Relaxed structures from a DFT study of the aqueous half-reaction [MoOCl(OH)3(H2O)]⁻ + e⁻ ⇌ [MoCl(OH)5]²⁻

They can include metastable forms and fragments. Learned potentials proposed many of the starting structures.

A dissolved species (1 Cl, 5 H, 1 Mo and 5 O atoms, charge -2, triplet), relaxed in B3LYP-D4 in a continuum of water:
12
pbc="F F F"
Mo -0.032 0.131 -0.001
Cl 0.289 -1.978 1.336
O -0.305 1.865 -1.053
O 1.941 0.547 0.167
O 0.332 -0.846 -1.729
O -2.004 -0.282 -0.189
O -0.405 1.184 1.677
H -0.129 1.744 -1.997
H 2.428 -0.124 0.668
H 0.52 -1.79 -1.617
H -2.26 -1.108 0.249
H -0.374 0.657 2.49

A dissolved species (1 Cl, 3 H, 1 Mo and 4 O atoms, charge -2, triplet), relaxed in B3LYP-D4 in a continuum of water:
9
pbc="F F F"
Mo 0.038 -0.175 -0.007
Cl 2.447 0.353 -0.706
O 0.251 -1.967 -0.012
O -0.548 0.641 -1.718
O 0.426 0.745 1.709
O -1.948 -0.284 0.562
H 0.205 0.887 -2.28
H 1.358 1.005 1.779
H -2.229 -1.205 0.673

A dissolved species (1 Cl, 5 H, 1 Mo and 5 O atoms, charge -2, triplet), relaxed in B3LYP-D4 in a continuum of water:
12
pbc="F F F"
Mo 0.027 -0.059 -0.042
Cl 0.256 -2.16 1.33
O -0.19 1.62 -1.19
O 1.974 0.375 0.286
O 0.525 -1.044 -1.729
O -1.922 -0.512 -0.347
O -0.484 1.014 1.59
H -0.49 2.377 -0.666
H 2.242 1.207 -0.135
H 0.735 -1.981 -1.596
H -2.186 -1.336 0.089
H -0.489 0.499 2.411

A dissolved species (1 Cl, 3 H, 1 Mo and 4 O atoms, charge -2, triplet), relaxed in B3LYP-D4 in a continuum of water:
9
pbc="F F F"
Mo -0.246 -0.131 -0.047
Cl -2.611 -0.139 0.941
O -0.616 -1.306 -1.366
O 0.442 -0.917 1.637
O -0.551 1.787 -0.458
O 1.715 0.113 -0.669
H 1.409 -1.01 1.608
H -1.451 2.065 -0.22
H 1.909 -0.46 -1.427

A dissolved species (1 Cl, 5 H, 1 Mo and 5 O atoms, charge -2, triplet), relaxed in B3LYP-D4 in a continuum of water:
12
pbc="F F F"
Mo 0.039 -0.059 -0.131
Cl -1.011 -1.975 1.157
O 1.007 1.346 -1.258
O 1.241 0.3 1.438
O 1.261 -1.372 -1
O -1.175 1.416 0.721
O -1.443 -0.181 -1.464
H 0.629 2.226 -1.107
H 1.12 -0.34 2.157
H 1.123 -2.287 -0.707
H -0.728 1.83 1.472
H -2.063 -0.903 -1.279

A dissolved species (1 Cl, 3 H, 1 Mo and 4 O atoms, charge -2, singlet), relaxed in B3LYP-D4 in a continuum of water:
9
pbc="F F F"
Mo 0.413 -0.186 0.039
Cl -1.002 -2.214 -0.4
O 0.56 1.79 0.544
O -0.456 0.595 -1.624
O 2.029 -0.746 -0.155
O -0.339 -0.319 1.927
H 0.51 2.346 -0.25
H -0.922 -0.094 -2.123
H -0.792 -1.17 2.041

A dissolved species (1 Cl, 3 H, 1 Mo and 4 O atoms, charge -2, singlet), relaxed in B3LYP-D4 in a continuum of water:
9
pbc="F F F"
Mo 0.28 0.419 -0.054
Cl 2.64 -0.483 0.05
O 0.052 -0.627 1.672
O 0.201 -0.289 -1.955
O 0.524 2.116 0.106
O -1.739 0.155 -0.21
H -0.728 -0.341 -2.237
H -2.145 0.008 0.658
H 0.915 -0.959 1.971

A dissolved species (1 Cl, 3 H, 1 Mo and 4 O atoms, charge -2, singlet), relaxed in B3LYP-D4 in a continuum of water:
9
pbc="F F F"
Mo 0.436 0.068 0.136
Cl -0.544 -0.987 2.199
O 0.422 -1.829 -0.602
O -1.141 1.343 0.228
O 0.342 0.538 -1.853
O 1.954 0.675 0.677
H 0.232 -2.459 0.111
H -1.595 1.262 1.081
H -0.106 1.389 -1.977

A dissolved species with 12 outer waters (1 Cl, 29 H, 1 Mo and 17 O atoms, charge -2, triplet), relaxed in B3LYP-D4 in a continuum of water:
48
pbc="F F F"
Mo 0.731 0.181 0.072
Cl 1.53 -1.586 1.726
O 0.101 1.593 -1.28
O 2.614 0.833 -0.066
O 1.044 -1.087 -1.486
O -1.161 -0.583 0.232
O 0.304 1.496 1.498
H -0.16 2.407 -0.822
H 2.765 1.416 -0.833
H 1.147 -2.028 -1.256
H -1.356 -0.966 1.11
H 0.634 1.309 2.4
O 2.798 -0.442 -3.408
H 2.381 -0.704 -4.242
H 2.149 -0.717 -2.702
O 0.554 -3.88 -0.459
H 0.756 -3.386 0.356
H -0.336 -3.55 -0.732
O -1.429 -1.629 2.903
H -0.464 -1.764 2.808
H -1.802 -2.515 3.025
O -2.217 2.452 1.637
H -2.689 1.978 0.92
H -1.275 2.145 1.554
O 1.772 0.885 3.921
H 1.719 -0.052 3.666
H 2.526 1.225 3.377
O -2.685 0.749 3.817
H -2.555 1.37 3.063
H -2.235 -0.073 3.535
O -1.991 1.128 -2.896
H -1.182 1.328 -2.348
H -2.67 0.989 -2.204
O -3.303 0.805 -0.417
H -2.515 0.228 -0.176
H -4.087 0.284 -0.188
O 2.32 2.239 -2.72
H 2.554 1.356 -3.081
H 1.459 2.07 -2.257
O -0.808 -1.323 -3.488
H -1.322 -0.489 -3.384
H -0.086 -1.217 -2.818
O 3.702 1.79 2.177
H 3.336 1.427 1.32
H 4.574 1.381 2.274
O -1.864 -2.728 -1.266
H -1.657 -1.938 -0.701
H -1.625 -2.405 -2.162

A dissolved species with 12 outer waters (1 Cl, 29 H, 1 Mo and 17 O atoms, charge -2, triplet), relaxed in B3LYP-D4 in a continuum of water:
48
pbc="F F F"
Mo 0.606 0.097 0.851
Cl 1.783 -1.726 2.064
O -0.266 1.652 -0.208
O 2.293 1.175 0.892
O 0.88 -0.825 -0.873
O -1.207 -0.762 1.131
O 0.13 1.039 2.661
H -0.689 2.286 0.402
H 2.2 2.031 0.444
H 1.21 -1.75 -0.852
H -1.408 -0.99 2.058
H 0.929 1.233 3.182
O -3.041 -2.524 -1.838
H -3.313 -1.723 -1.311
H -3.851 -2.894 -2.217
O -1.232 -3.344 0.124
H -1.172 -2.433 0.507
H -1.905 -3.244 -0.582
O -1.359 3.144 2.068
H -0.776 2.394 2.392
H -0.853 3.95 2.247
O -1.427 -0.614 4.04
H -0.835 0.069 3.607
H -2.247 -0.142 4.242
O -3.398 -0.285 -0.369
H -2.617 -0.436 0.232
H -3.049 0.353 -1.034
O 4.334 0.281 -0.77
H 3.689 0.541 -0.074
H 3.788 0.348 -1.583
O 2.969 1.623 3.475
H 2.832 1.453 2.507
H 3.294 0.78 3.825
O 1.202 -3.633 -1.084
H 1.037 -3.773 -2.028
H 0.3 -3.6 -0.671
O -2.008 1.308 -2.215
H -1.354 1.472 -1.48
H -1.649 0.503 -2.65
O -0.86 -1.139 -2.999
H -1.592 -1.707 -2.683
H -0.258 -1.04 -2.222
O 2.338 0.531 -2.783
H 2.034 1.447 -2.59
H 1.793 -0.008 -2.162
O 1.308 2.964 -1.895
H 0.729 3.419 -2.523
H 0.689 2.503 -1.253
